Relaxed structures: P-4m2 Si3Ge(210) [diamond structure (310)] on Pnma Sr2Sn(001)

1 cell of Si3Ge(210) on 1 of Sr2Sn(001), with [001] along [010]; the film is strained by −2.6% and −3.0% in the plane and +2.2% along its normal. The learned potential PET-MAD placed the film on the substrate, for up to three pairs of terminations. DFT then relaxed up to 6 Å on each side of the interface, with the rest of the substrate held and the rest of the film rigid, and the same atoms of each slab alone.

The interface (Ge13H6Si39Sn10Sr20), relaxed in r2SCAN+rVV10:
88
Lattice="5.3505 0 0 0 8.3881 0 0 0 61.44" pbc="T T F"
Sr 4.013 3.938 6.575
Sn 1.337 2.15 7.316
Sr 1.33 7.216 7.289
Sr 4.01 1.193 8.989
Sn 4.008 6.256 9.207
Sr 1.336 4.05 10.062
Sr 1.338 8.209 11.428
Sn 4.013 2.107 12.175
Sr 4.013 5.503 12.509
Sr 1.338 2.885 13.995
Sn 1.338 6.281 14.329
Sr 4.013 0.179 15.076
Sr 4.013 4.373 16.466
Sn 1.338 2.087 17.213
Sr 1.338 7.079 17.548
Sr 4.013 1.309 19.034
Sn 4.013 6.301 19.368
Sr 1.338 4.015 20.115
Sr 1.338 8.209 21.505
Sn 4.013 2.107 22.252
Sr 4.013 5.503 22.587
Sr 1.338 2.885 24.073
Sn 1.338 6.281 24.407
Sr 4.013 0.179 25.154
Sr 4.036 4.188 26.46
Sn 1.359 1.975 27.181
Sr 1.306 7.138 27.744
Sn 4.025 5.98 29.42
Sr 4.04 1.17 29.573
Sr 1.282 3.794 29.929
Si 0.483 7.266 31.115
Ge 1.51 1.114 31.474
Si 2.396 5.922 31.661
Si 5.141 2.7 32.308
Si 4.117 7.051 32.709
Ge 1.351 4.327 33.238
Si 2.722 0.372 33.413
Si 4.112 1.992 34.285
Si 0.026 6.009 34.334
Si 2.714 3.627 35.103
Ge 1.405 7.77 35.129
Si 0.02 1.077 36.032
Si 4.039 5.264 36.071
Ge 1.397 2.779 36.915
Si 2.739 6.973 36.916
Si 4.074 0.262 37.801
Si 0.01 4.456 37.8
Si 2.739 1.94 38.684
Ge 1.397 6.134 38.683
Si 4.074 3.618 39.569
Si 0.01 7.811 39.569
Ge 1.397 1.101 40.452
Si 2.739 5.295 40.453
Si 0.01 2.778 41.338
Si 4.074 6.973 41.338
Si 2.739 0.263 42.222
Ge 1.397 4.456 42.221
Si 4.074 1.94 43.107
Si 0.01 6.133 43.107
Si 2.739 3.618 43.991
Ge 1.397 7.812 43.99
Si 0.01 1.101 44.875
Si 4.074 5.295 44.876
Ge 1.397 2.779 45.758
Si 2.739 6.973 45.759
Si 4.074 0.262 46.645
Si 0.01 4.456 46.644
Si 2.739 1.94 47.528
Ge 1.397 6.134 47.527
Si 4.062 3.638 48.396
Si 0.004 7.82 48.415
Ge 1.378 1.126 49.294
Si 2.75 5.32 49.303
Si 0.014 2.846 50.15
Si 4.068 7.006 50.192
Si 2.723 0.292 51.053
Ge 1.389 4.531 51.074
Si 4.031 2.014 51.852
Si 5.337 6.2 51.987
Si 2.707 3.631 52.827
H 4.91 1.519 52.939
Ge 1.502 7.78 52.865
H 2.485 7.018 53.742
H 0.912 0.441 53.789
H 1.83 2.992 53.848
Si 4.292 5.063 53.755
H 5.337 4.181 54.347
H 3.836 5.946 54.855

The strained slab of P-4m2 Si3Ge(210) [diamond structure (310)] alone (Ge13H6Si39), relaxed in r2SCAN+rVV10:
58
Lattice="5.3505 0 0 0 8.3881 0 0 0 38.4" pbc="T T F"
Ge 1.735 1.211 7.37
Si 2.322 5.645 7.598
Si 0.823 7.402 7.806
Si 4.018 6.929 8.66
Si 0.408 2.408 8.924
Si 2.754 0.341 9.512
Ge 1.382 4.479 9.485
Si 4.094 1.958 10.503
Si 5.277 6.084 10.482
Si 2.733 3.667 11.325
Ge 1.399 7.79 11.273
Si 0.034 1.081 12.246
Si 4.031 5.324 12.275
Ge 1.375 2.816 13.108
Si 2.716 7.01 13.109
Si 4.052 0.299 13.994
Si 5.338 4.493 13.994
Si 2.716 1.977 14.878
Ge 1.375 6.171 14.877
Si 4.052 3.655 15.763
Si 5.338 7.848 15.763
Ge 1.375 1.138 16.646
Si 2.716 5.332 16.647
Si 5.338 2.815 17.531
Si 4.052 7.01 17.532
Si 2.716 0.299 18.416
Ge 1.375 4.493 18.415
Si 4.052 1.977 19.301
Si 5.338 6.17 19.3
Si 2.716 3.655 20.184
Ge 1.375 7.848 20.183
Si 5.338 1.137 21.069
Si 4.052 5.332 21.069
Ge 1.375 2.816 21.952
Si 2.716 7.01 21.953
Si 4.052 0.299 22.838
Si 5.338 4.493 22.838
Si 2.716 1.977 23.722
Ge 1.375 6.171 23.721
Si 4.039 3.675 24.59
Si 5.332 7.857 24.609
Ge 1.355 1.163 25.487
Si 2.727 5.357 25.497
Si 5.342 2.883 26.344
Si 4.045 7.043 26.386
Si 2.7 0.329 27.246
Ge 1.366 4.568 27.267
Si 4.008 2.051 28.046
Si 5.314 6.237 28.181
Si 2.684 3.668 29.021
H 4.887 1.556 29.132
Ge 1.48 7.816 29.059
Si 4.27 5.1 29.949
H 2.462 7.055 29.936
H 0.889 0.478 29.983
H 1.807 3.029 30.042
H 5.314 4.218 30.541
H 3.813 5.983 31.048
